Relaxed surfaces of VSCl (Pmmn)

Miller indices refer to the conventional cell with roughly a = 3.5 Å, b = 4.8 Å, c = 7.4 Å. A slab's termination, or an adsorbate's site, needn't be the most stable one. Unless it was free, the lattice is the bulk crystal's, which may come from another functional.

A (011) slab (8 Cl, 8 S and 8 V atoms), relaxed in r2SCAN+D4:
24
Lattice="3.3717 0 0 0 8.9321 0 0 0 31.5374" pbc="T T F"
Cl 2.529 6.482 7.11
V 0.843 7.54 8.481
S 2.529 0.051 9.167
S 0.843 6.158 10.321
V 2.529 7.641 11.174
Cl 2.529 3.201 11.303
Cl 0.843 0.03 12.215
V 0.843 4.595 12.266
S 2.529 6.053 13.11
S 0.843 3.37 14.376
V 2.529 4.832 15.24
Cl 2.529 0.403 15.373
Cl 0.843 6.238 16.165
V 0.843 1.809 16.297
S 2.529 3.271 17.161
S 0.843 0.588 18.427
V 2.529 2.046 19.271
Cl 2.529 6.611 19.323
Cl 0.843 3.44 20.235
V 0.843 7.932 20.364
S 2.529 0.483 21.217
S 0.843 6.59 22.37
V 2.529 8.033 23.057
Cl 0.843 0.159 24.428

A (010) slab (12 Cl, 12 S and 12 V atoms), relaxed in r2SCAN+D4:
36
Lattice="3.3717 0 0 0 14.6691 0 0 0 26.9007" pbc="T T F"
Cl 2.529 4.754 7.042
Cl 2.529 12.088 7.042
S 2.529 0.659 7.238
S 2.529 7.994 7.238
V 0.843 6.418 7.523
V 0.843 13.753 7.523
V 2.529 0.762 9.651
Cl 0.843 2.445 9.727
V 2.529 8.097 9.651
Cl 0.843 9.78 9.727
S 0.843 6.395 9.821
S 0.843 13.73 9.821
S 2.529 0.577 12.162
S 2.529 7.911 12.162
Cl 2.529 4.54 12.285
V 0.843 6.232 12.305
Cl 2.529 11.875 12.285
V 0.843 13.567 12.305
V 2.529 0.724 14.596
Cl 0.843 2.416 14.616
V 2.529 8.058 14.596
Cl 0.843 9.751 14.616
S 0.843 6.379 14.738
S 0.843 13.714 14.738
S 2.529 0.561 17.079
S 2.529 7.895 17.079
Cl 2.529 4.511 17.173
V 0.843 6.194 17.25
Cl 2.529 11.845 17.173
V 0.843 13.528 17.25
V 2.529 0.538 19.377
V 2.529 7.873 19.377
S 0.843 6.297 19.663
S 0.843 13.631 19.663
Cl 0.843 2.202 19.859
Cl 0.843 9.537 19.859
